Relaxed surfaces of VFe4 (Fmmm)

Miller indices refer to the conventional cell with roughly a = 2.9 Å, b = 4.1 Å, c = 20.1 Å. A slab's termination, or an adsorbate's site, needn't be the most stable one. Unless it was free, the lattice is the bulk crystal's, which may come from another functional.

A (001) slab with CH added as an adsorbate (1 C, 56 Fe, 1 H and 14 V atoms, net moment 1.6 μB), relaxed in RPBE with the first 35 atoms held:
72
Lattice="-4.0439 4.7437 0 -6.7107 -2.3718 0 0 0 32.8821" pbc="T T F"
Fe -7.485 0 6.089
Fe -4.99 0 6.089
Fe -2.495 0 6.089
Fe 0 0 6.089
Fe -8.26 2.372 6.089
Fe -5.764 2.372 6.089
Fe -3.269 2.372 6.089
V -5.85 -1.186 8.085
V -3.355 -1.186 8.085
V -9.12 1.186 8.085
V -6.625 1.186 8.085
V -4.13 1.186 8.085
V -1.635 1.186 8.085
V -4.904 3.558 8.085
Fe -7.485 0 10.144
Fe -4.99 0 10.144
Fe -2.495 0 10.144
Fe 0 0 10.144
Fe -8.26 2.372 10.144
Fe -5.764 2.372 10.144
Fe -3.269 2.372 10.144
Fe -5.85 -1.186 12.157
Fe -3.355 -1.186 12.157
Fe -9.12 1.186 12.157
Fe -6.625 1.186 12.157
Fe -4.13 1.186 12.157
Fe -1.635 1.186 12.157
Fe -4.904 3.558 12.157
Fe -7.485 0 14.185
Fe -4.99 0 14.185
Fe -2.495 0 14.185
Fe 0 0 14.185
Fe -8.26 2.372 14.185
Fe -5.764 2.372 14.185
Fe -3.269 2.372 14.185
Fe -5.85 -1.186 16.2
Fe -3.355 -1.186 16.201
Fe -9.119 1.186 16.199
Fe -6.625 1.186 16.201
Fe -4.13 1.186 16.2
Fe -1.635 1.186 16.199
Fe -4.905 3.558 16.199
V -7.485 0.001 18.258
V -4.99 0 18.261
V -2.495 -0.001 18.258
V -0.001 0.001 18.255
V -8.26 2.372 18.26
V -5.764 2.372 18.26
V -3.268 2.37 18.255
Fe -5.851 -1.183 20.309
Fe -9.111 1.196 20.308
Fe -6.623 1.19 20.32
Fe -4.129 1.183 20.309
Fe -1.635 1.186 20.32
Fe -4.913 3.547 20.308
Fe -7.401 3.554 20.32
Fe -7.475 0.001 22.346
Fe -4.99 0 22.315
Fe -2.505 -0.001 22.346
Fe -3.26 2.384 22.31
Fe -4.053 4.732 22.31
Fe -8.256 2.368 22.356
Fe -5.768 2.376 22.356
Fe -5.898 -1.254 24.317
Fe -9.103 1.184 24.329
Fe -1.635 1.186 24.318
Fe -4.083 1.254 24.317
Fe -4.921 3.559 24.329
Fe -3.42 -1.163 24.408
Fe -6.56 1.163 24.408
C -4.99 0 25.402
H -4.99 0 26.508

A (001) slab with CH added as an adsorbate (1 C, 56 Fe, 1 H and 14 V atoms, net moment 1.5 μB), relaxed in RPBE with the first 35 atoms held:
72
Lattice="-4.0439 4.7437 0 -6.7107 -2.3718 0 0 0 32.8821" pbc="T T F"
Fe -5.85 -1.186 6.055
Fe -3.355 -1.186 6.055
Fe -9.12 1.186 6.055
Fe -6.625 1.186 6.055
Fe -4.13 1.186 6.055
Fe -1.635 1.186 6.055
Fe -4.904 3.558 6.055
Fe -7.485 0 8.054
Fe -4.99 0 8.054
Fe -2.495 0 8.054
Fe 0 0 8.054
Fe -8.26 2.372 8.054
Fe -5.764 2.372 8.054
Fe -3.269 2.372 8.054
Fe -5.85 -1.186 10.071
Fe -3.355 -1.186 10.071
Fe -9.12 1.186 10.071
Fe -6.625 1.186 10.071
Fe -4.13 1.186 10.071
Fe -1.635 1.186 10.071
Fe -4.904 3.558 10.071
V -7.485 0 12.128
V -4.99 0 12.128
V -2.495 0 12.128
V 0 0 12.128
V -8.26 2.372 12.128
V -5.764 2.372 12.128
V -3.269 2.372 12.128
Fe -5.85 -1.186 14.185
Fe -3.355 -1.186 14.185
Fe -9.12 1.186 14.185
Fe -6.625 1.186 14.185
Fe -4.13 1.186 14.185
Fe -1.635 1.186 14.185
Fe -4.904 3.558 14.185
Fe -7.485 -0.001 16.2
Fe -4.99 0.001 16.2
Fe -2.495 0 16.2
Fe -8.259 2.373 16.2
Fe -5.765 2.372 16.199
Fe -3.269 2.371 16.199
Fe -4.044 4.742 16.2
Fe -5.85 -1.186 18.226
Fe -9.117 1.19 18.227
Fe -6.627 1.182 18.227
Fe -4.132 1.185 18.226
Fe -1.632 1.189 18.228
Fe -7.402 3.555 18.228
Fe -4.902 3.559 18.226
Fe -6.7 -2.362 20.246
Fe -5.001 -0.009 20.246
Fe -2.495 0 20.233
Fe -5.775 2.37 20.234
Fe -3.259 2.374 20.234
Fe -7.483 0.004 20.256
Fe -8.262 2.368 20.256
V -4.12 1.201 22.236
V -4.914 3.542 22.236
V -5.85 -1.186 22.331
V -3.374 -1.176 22.308
V -9.118 1.181 22.347
V -6.627 1.191 22.347
V -1.616 1.176 22.308
Fe -2.495 0 24.243
Fe -4.88 0.174 24.326
Fe -3.255 2.338 24.25
Fe -5.779 2.406 24.25
Fe -4.154 4.57 24.326
Fe -7.416 -0.041 24.383
Fe -8.328 2.412 24.383
C -5.85 -1.186 25.218
H -5.85 -1.186 26.334

A (001) slab (56 Fe and 14 V atoms, net moment 3 μB), relaxed in RPBE with the first 35 atoms held:
70
Lattice="-4.0439 4.7437 0 -6.7107 -2.3718 0 0 0 32.8821" pbc="T T F"
Fe -7.485 0 6.089
Fe -4.99 0 6.089
Fe -2.495 0 6.089
Fe 0 0 6.089
Fe -8.26 2.372 6.089
Fe -5.764 2.372 6.089
Fe -3.269 2.372 6.089
V -5.85 -1.186 8.085
V -3.355 -1.186 8.085
V -9.12 1.186 8.085
V -6.625 1.186 8.085
V -4.13 1.186 8.085
V -1.635 1.186 8.085
V -4.904 3.558 8.085
Fe -7.485 0 10.144
Fe -4.99 0 10.144
Fe -2.495 0 10.144
Fe 0 0 10.144
Fe -8.26 2.372 10.144
Fe -5.764 2.372 10.144
Fe -3.269 2.372 10.144
Fe -5.85 -1.186 12.157
Fe -3.355 -1.186 12.157
Fe -9.12 1.186 12.157
Fe -6.625 1.186 12.157
Fe -4.13 1.186 12.157
Fe -1.635 1.186 12.157
Fe -4.904 3.558 12.157
Fe -7.485 0 14.185
Fe -4.99 0 14.185
Fe -2.495 0 14.185
Fe 0 0 14.185
Fe -8.26 2.372 14.185
Fe -5.764 2.372 14.185
Fe -3.269 2.372 14.185
Fe -5.85 -1.186 16.2
Fe -3.355 -1.186 16.2
Fe -9.12 1.186 16.2
Fe -6.625 1.186 16.2
Fe -4.13 1.186 16.2
Fe -1.635 1.186 16.2
Fe -4.904 3.558 16.2
V -7.485 0 18.261
V -4.99 0 18.261
V -2.495 0 18.261
V 0 0 18.261
V -8.26 2.372 18.261
V -5.764 2.372 18.261
V -3.269 2.372 18.261
Fe -5.85 -1.186 20.313
Fe -3.356 -1.186 20.313
Fe -9.12 1.186 20.313
Fe -6.625 1.186 20.313
Fe -4.13 1.186 20.313
Fe -1.635 1.186 20.312
Fe -4.905 3.558 20.313
Fe -7.485 0 22.333
Fe -4.99 0 22.334
Fe -2.495 0 22.333
Fe 0 0 22.333
Fe -8.259 2.372 22.334
Fe -5.765 2.372 22.334
Fe -3.27 2.372 22.333
Fe -5.852 -1.19 24.331
Fe -3.356 -1.185 24.332
Fe -9.12 1.184 24.329
Fe -6.624 1.185 24.332
Fe -4.128 1.19 24.331
Fe -1.635 1.186 24.328
Fe -4.904 3.559 24.329
